Relaxed surfaces of WB (Cmcm)

Miller indices refer to the conventional cell with roughly a = 3.2 Å, b = 8.5 Å, c = 3.1 Å. A slab's termination, or an adsorbate's site, needn't be the most stable one. Unless it was free, the lattice is the bulk crystal's, which may come from another functional.

A (111) slab with N added as an adsorbate (B16NW16), relaxed in RPBE with the first 16 atoms held:
33
Lattice="3.3204 4.4114 0 -5.6039 4.4114 0 0 0 22.0292" pbc="T T F"
B -1.591 4.261 6.147
B 2.871 4.261 6.147
B -2.653 2.832 6.352
B 1.809 2.832 6.352
W -3.821 4.844 6.472
W 0.641 4.844 6.472
W -0.446 2.217 6.768
W -1.588 6.628 6.768
B -3.815 3.653 8.33
B 0.647 3.653 8.33
W -1.597 4.32 8.52
W 2.865 4.32 8.52
W -3.798 6.065 8.892
W 0.664 6.065 8.892
B -0.43 2.334 9.024
B -1.572 6.745 9.024
B -1.533 3.081 10.485
B -2.667 7.497 10.468
W -3.744 3.778 10.639
W 0.677 3.761 10.614
W -0.376 1.108 11.046
W -1.485 5.523 11.005
B -3.773 6.198 11.217
B 0.714 6.202 11.253
W -2.619 7.628 12.7
W -1.504 3.219 12.806
B 0.776 2.61 12.896
B -0.48 7.01 13.04
W -3.716 4.992 13.066
W 0.731 5.009 13.107
B -1.502 5.578 13.378
B -0.24 1.149 13.61
N -1.38 1.71 14.302

A (111) slab with N added as an adsorbate (B16NW16), relaxed in RPBE with the first 16 atoms held:
33
Lattice="3.3204 4.4114 0 -5.6039 4.4114 0 0 0 22.0292" pbc="T T F"
B -1.591 4.261 6.147
B 2.871 4.261 6.147
B -2.653 2.832 6.352
B 1.809 2.832 6.352
W -3.821 4.844 6.472
W 0.641 4.844 6.472
W -0.446 2.217 6.768
W -1.588 6.628 6.768
B -3.815 3.653 8.33
B 0.647 3.653 8.33
W -1.597 4.32 8.52
W 2.865 4.32 8.52
W -3.798 6.065 8.892
W 0.664 6.065 8.892
B -0.43 2.334 9.024
B -1.572 6.745 9.024
B -1.543 3.105 10.512
B -2.673 7.517 10.529
W -3.782 3.774 10.637
W 0.695 3.782 10.595
W -0.389 1.133 11.021
W -1.504 5.514 11.02
B -3.757 6.196 11.182
B 0.701 6.188 11.225
W -1.491 3.259 12.816
W -2.661 7.64 12.804
W -3.793 5.044 13.039
W 0.702 5.059 13.128
B 0.687 2.646 13.204
B -0.343 1.182 13.334
B -1.644 5.56 13.351
B -0.685 7.062 13.709
N -2.718 2.397 14.244
